Relaxed point defects in KSi2Ge3 (C2/m)

Each is one defect in a periodic cell, named by the atoms that it adds and removes. Nearby atoms may have rearranged, and its site needn't be the most stable one. Unless it was free, the lattice is the bulk crystal's, which may come from another functional.

Sn in place of one K atom (Ge30K9Si20Sn), relaxed in r2SCAN:
60
Lattice="2.615 0 -11.2134 7.9226 0 11.0193 -7.8838 -11.1342 11.3105" pbc="T T T"
Ge 2.55 0 -5.816
Ge 0.131 -4.407 -5.221
Ge 4.63 0 -4.384
K 7.631 0 -3.26
K 2.339 -2.206 -3.175
Ge 4.653 0 -1.881
Ge -0.679 -6.664 -1.82
Si 5.574 -2.255 -1.295
Si 0.276 -4.451 -1.116
Si 0.32 0 -1.139
Si 2.569 -4.454 -0.545
Si 2.611 0 -0.519
Si -2.7 -6.68 -0.448
Si 7.97 0 0.357
Si 2.715 -2.21 0.505
Si -2.554 -8.924 0.602
Si 10.27 0 0.949
Si 5.015 -2.228 1.002
Si -0.287 -4.482 1.196
Ge 5.888 0 1.631
Ge 0.678 -6.708 1.832
Ge 0.678 -2.219 1.814
Ge -4.591 -8.916 1.911
K 8.214 -2.142 3.032
Sn 2.634 0 3.013
K 2.968 -4.435 3.126
K -2.301 -6.699 3.223
Ge 5.206 0 3.995
Ge 6.034 -4.433 4.262
Ge 0.904 -2.043 4.304
Ge -4.365 -9.091 4.401
Ge 0.765 -6.702 4.36
Ge -0.072 -4.407 5.135
Ge 5.19 -2.214 5.174
Ge -0.079 -8.92 5.271
Ge 7.991 0 5.559
Ge 2.784 -6.727 5.895
Ge 2.79 -2.263 5.958
Ge -2.479 -8.871 6.055
Ge 7.222 -2.143 6.679
Ge 1.953 -8.991 6.776
Ge 1.877 -4.493 6.769
Ge -3.392 -6.641 6.866
K 4.955 -4.444 7.916
K -0.314 -6.691 8.013
K -5.545 -8.928 8.135
Ge 7.283 -2.22 9.223
Ge 2.014 -8.914 9.32
Ge 1.974 -4.47 9.297
Si -2.31 -8.879 10.016
Si 2.93 -6.683 10.001
Si 5.242 -2.233 10.561
Si -0.027 -8.901 10.658
Si 5.357 -4.463 11.593
Si 0.088 -6.671 11.69
Si -2.868 -8.906 12.313
Si 2.367 -6.652 12.313
Ge 3.332 -4.426 12.948
K 0.33 -8.992 14.343
Ge 2.582 -6.727 16.252

Sn in place of one Ge atom (Ge29K10Si20Sn), relaxed in r2SCAN:
60
Lattice="2.615 0 -11.2134 7.9226 0 11.0193 -7.8838 -11.1342 11.3105" pbc="T T T"
Ge 0.095 -4.48 -5.247
K 2.304 -2.226 -3.168
Ge -0.67 -6.679 -1.778
Si 5.54 -2.226 -1.258
Si 0.266 -4.471 -1.131
Si 2.563 -4.454 -0.539
Si -2.705 -6.675 -0.442
Si 2.7 -2.223 0.439
Si -2.569 -8.907 0.537
Si 4.995 -2.223 1.05
Si -0.27 -4.457 1.176
Ge 0.661 -6.683 1.785
Ge 0.667 -2.224 1.776
Ge -4.602 -8.905 1.873
K 8.251 -2.226 2.97
K 2.98 -4.456 3.061
K -2.289 -6.673 3.158
Ge 6.023 -4.46 4.216
Ge 0.754 -6.67 4.313
Ge 0.798 -2.244 4.31
Ge -4.471 -8.885 4.407
Ge 5.178 -2.251 5.124
Ge -0.091 -8.878 5.221
Ge -0.087 -4.448 5.213
Ge -5.218 -11.132 5.273
Ge 2.748 -6.649 5.869
Ge 2.772 -2.256 5.899
Ge -2.497 -8.873 5.995
Ge 1.853 -8.781 6.847
Ge 1.889 -4.457 6.8
Ge 7.122 -2.349 6.751
Ge -3.299 -11.131 6.88
Ge -3.38 -6.673 6.897
K 4.921 -4.484 7.967
K -0.285 -11.132 8.062
K -5.579 -8.903 8.143
K -0.347 -6.645 8.064
Ge 1.984 -4.45 9.339
Ge 7.261 -2.265 9.267
Ge -3.269 -11.132 9.419
Ge 1.993 -8.865 9.364
Si 2.92 -6.658 9.985
Si -2.344 -8.903 10.052
Si 5.216 -2.234 10.579
Si -5.322 -11.132 10.747
Si -0.053 -8.896 10.676
Si 5.357 -4.452 11.579
Si 0.084 -11.132 11.666
Si 0.088 -6.677 11.676
Si 2.391 -11.132 12.238
Si 2.383 -6.672 12.292
Si -2.889 -8.907 12.36
Ge 3.315 -4.447 12.901
Ge -1.965 -11.132 12.994
K 0.367 -8.904 14.281
K -4.922 -11.132 14.364
Ge -1.912 -11.132 15.525
Ge 2.567 -6.682 16.33
Sn 0.203 -11.132 17.189
Si 0.307 -11.132 21.126

Sn in place of one Si atom (Ge30K10Si19Sn), relaxed in r2SCAN:
60
Lattice="2.615 0 -11.2134 7.9226 0 11.0193 -7.8838 -11.1342 11.3105" pbc="T T T"
Sn 2.352 0.001 -9.924
Ge 2.525 0.001 -6.097
Ge 0.11 -4.449 -5.194
Ge 4.492 -0.001 -4.448
K 2.298 -2.214 -3.184
Ge -0.665 -6.677 -1.797
Si 5.528 -2.23 -1.273
Si 0.27 -4.457 -1.186
Si 2.565 -4.466 -0.572
Si -2.704 -6.662 -0.475
Si 2.701 -2.269 0.454
Si -2.569 -8.861 0.551
Si 4.988 -2.24 1.042
Si -0.273 -4.512 1.12
Ge 0.681 -6.693 1.797
Ge 0.741 -2.429 1.869
Ge -4.53 -8.704 1.966
K 8.25 -2.223 2.988
K 3.031 -4.51 3.111
K 2.942 0 3.106
K -2.243 -6.626 3.204
Ge 6.053 -4.441 4.241
Ge 0.781 -6.687 4.339
Ge 0.784 -2.306 4.372
Ge -4.488 -8.824 4.471
Ge 5.181 -2.226 5.125
Ge -0.089 -8.904 5.221
Ge -0.087 -4.489 5.257
Ge 8.046 0.001 5.797
Ge 2.763 -6.677 5.922
Ge 2.768 -2.236 5.923
Ge -2.502 -8.897 6.021
Ge 7.171 -2.222 6.688
Ge 1.904 -8.906 6.781
Ge 1.905 -4.461 6.807
Ge -3.362 -6.667 6.9
K 4.951 -4.444 7.943
K -0.336 -11.13 8.023
K -0.319 -6.687 8.037
K -5.584 -8.915 8.123
Ge 7.263 -2.217 9.223
Ge 1.996 -8.911 9.318
Ge 1.99 -4.451 9.322
Ge -3.286 -11.132 9.421
Si 2.925 -6.672 9.929
Si -7.569 -11.131 10.039
Si -2.357 -8.897 10.036
Si 5.206 -2.225 10.547
Si -0.063 -8.904 10.641
Si -5.322 -11.131 10.784
Si -0.067 -11.131 11.625
Si 5.353 -4.447 11.555
Si 0.084 -6.683 11.653
Si 2.381 -6.617 12.237
Si -2.895 -8.888 12.351
Ge 3.336 -4.436 12.913
Ge -2.027 -11.131 13.012
K 0.364 -8.908 14.302
Ge -1.856 -11.133 15.546
Ge 2.567 -6.637 16.372
